Relaxed structures: GaAs0.25Sb0.75/Al0.8125Ga0.1875As0.25Sb0.75 on GaP0.1875Sb0.8125(001)

Each layer is strained to the substrate's lattice, and an alloy is one quasirandom cell.

Bulk GaAs0.25Sb0.75, strained in its (001) plane (4 As, 16 Ga and 12 Sb atoms), relaxed in r2SCAN+rVV10:
32
Lattice="8.4612 0 0 0 8.4612 0 0 0 12.0094" pbc="T T T"
Ga 0.004 4.129 0.673
Ga 4.225 4.116 0.697
Ga 0.087 0.097 0.753
Ga 4.137 0.111 0.778
As 2.094 0.063 2.223
Sb 6.36 0.051 2.229
Sb 2.098 4.193 2.228
Sb 6.362 4.178 2.227
Ga 2.108 6.454 3.618
Ga 2.027 2.032 3.747
Ga 6.347 6.348 3.702
Ga 6.446 2.111 3.834
As 0.023 2.097 5.228
Sb 4.218 2.098 5.228
Sb 0.017 6.361 5.225
Sb 4.21 6.365 5.225
Ga 0.001 0.108 6.696
Ga 0.018 4.119 6.677
Ga 4.232 0.017 6.785
Ga 4.217 4.214 6.756
Sb 2.097 0.049 8.282
Sb 6.367 0.048 8.284
Sb 2.1 4.176 8.282
Sb 6.364 4.181 8.282
Ga 2.098 6.343 9.729
Ga 6.361 6.358 9.758
Ga 2.116 2.112 9.916
Ga 6.344 2.097 9.935
As 0.016 2.096 11.287
As 4.212 2.096 11.292
Sb 0.017 6.359 11.288
Sb 4.212 6.359 11.285

Bulk Al0.8125Ga0.1875As0.25Sb0.75, strained in its (001) plane (13 Al, 4 As, 3 Ga and 12 Sb atoms), relaxed in r2SCAN+rVV10:
32
Lattice="8.4612 0 0 0 8.4612 0 0 0 12.1501" pbc="T T T"
Al 4.123 0.103 0.748
Al 4.111 4.118 0.728
Al 0.113 0.005 0.848
Al 0.125 4.221 0.825
Sb 6.325 0.021 2.241
As 2.143 4.212 2.248
Sb 6.327 4.201 2.249
As 2.144 0.015 2.251
Al 2.119 2.114 3.614
Al 2.137 6.345 3.604
Ga 6.348 2.093 3.821
Al 6.333 6.36 3.798
Sb 0.057 2.092 5.274
Sb 4.179 2.092 5.275
Sb 0.06 6.37 5.29
Sb 4.175 6.373 5.293
Al 0.013 4.209 6.828
Al 4.217 4.223 6.805
Al 0.121 0.025 6.924
Al 4.113 0.011 6.905
As 2.132 0.035 8.386
Sb 6.331 0.024 8.384
Sb 2.13 4.212 8.385
Sb 6.328 4.203 8.393
Al 2.123 6.458 9.788
Ga 2.19 2.036 9.883
Al 6.342 6.349 9.932
Ga 6.242 2.106 10.006
Sb 0.037 2.098 11.412
As 4.164 2.095 11.412
Sb 0.056 6.36 11.423
Sb 4.177 6.356 11.429

A superlattice of the two layers (20 Al, 12 As, 28 Ga and 36 Sb atoms), relaxed in r2SCAN:
96
Lattice="8.4612 0 0 0 8.4612 0 0 0 36.2391" pbc="T T T"
Ga 4.202 4.205 0.737
Ga 0.034 4.253 0.655
Ga 0.122 8.443 0.747
Ga 4.109 0.027 0.813
Sb 6.373 0.005 2.212
Sb 6.38 4.22 2.211
As 2.087 0.013 2.265
Sb 2.085 4.227 2.266
Ga 2.016 2.028 3.74
Ga 6.352 6.346 3.743
Ga 2.106 6.446 3.695
Ga 6.459 2.108 3.785
As 0.015 2.092 5.227
Sb 4.228 2.098 5.204
Sb 0.01 6.359 5.276
Sb 4.219 6.36 5.268
Ga -0.001 0.117 6.722
Ga 0.015 4.105 6.697
Ga 4.235 0.032 6.793
Ga 4.219 4.196 6.772
Sb 2.102 0.054 8.303
Sb 6.363 0.054 8.301
Sb 2.101 4.168 8.303
Sb 6.363 4.174 8.3
Ga 2.103 6.341 9.755
Ga 6.36 6.358 9.769
Ga 2.117 2.11 9.947
Ga 6.345 2.096 9.951
As 0.008 2.095 11.31
As 4.223 2.093 11.314
Sb 0.009 6.358 11.309
Sb 4.224 6.357 11.31
Ga 4.243 4.107 12.73
Ga 8.449 4.124 12.707
Ga 0.074 0.1 12.787
Ga 4.152 0.114 12.813
As 2.097 0.072 14.23
Sb 2.102 4.187 14.228
Sb 6.361 0.059 14.297
Sb 6.363 4.168 14.295
Ga 2.109 6.454 15.592
Ga 2.047 2.038 15.758
Ga 6.348 6.347 15.764
Ga 6.452 2.109 15.935
Sb 0.061 6.358 17.235
Sb 4.167 6.362 17.236
As 0.082 2.098 17.293
Sb 4.185 2.101 17.309
Al 0.115 0.09 18.737
Al 0.124 4.135 18.721
Al 4.098 4.245 18.831
Al 4.109 8.446 18.854
Sb 6.375 0.005 20.228
Sb 6.372 4.219 20.24
As 2.076 0.003 20.255
As 2.077 4.227 20.252
Al 2.107 2.115 21.604
Al 2.067 6.345 21.618
Ga 6.347 2.093 21.795
Al 6.39 6.362 21.805
Sb 4.175 6.376 23.237
Sb 0.049 2.092 23.269
Sb 4.177 2.094 23.252
Sb 0.056 6.37 23.356
Al 0.009 4.19 24.847
Al 4.216 4.235 24.775
Al 0.12 0.043 24.94
Al 4.112 0.005 24.877
As 2.143 0.039 26.379
Sb 6.321 0.027 26.376
Sb 2.141 4.212 26.376
Sb 6.315 4.202 26.387
Al 2.125 6.46 27.78
Ga 2.196 2.04 27.88
Al 6.341 6.351 27.921
Ga 6.233 2.106 28
Sb 0.033 2.099 29.406
As 4.166 2.096 29.406
Sb 0.055 6.362 29.414
Sb 4.18 6.358 29.421
Al 4.127 0.107 30.886
Al 4.116 4.117 30.865
Al 0.111 0.005 30.996
Al 0.123 4.224 30.97
As 2.153 0.019 32.386
Sb 6.318 0.027 32.391
As 2.152 4.21 32.38
Sb 6.321 4.198 32.396
Al 2.163 6.344 33.729
Al 2.123 2.115 33.752
Al 6.3 6.36 33.938
Ga 6.347 2.096 33.983
Sb 0.066 2.098 35.416
Sb 4.171 2.099 35.432
Sb 0.063 6.37 35.353
Sb 4.164 6.363 35.476
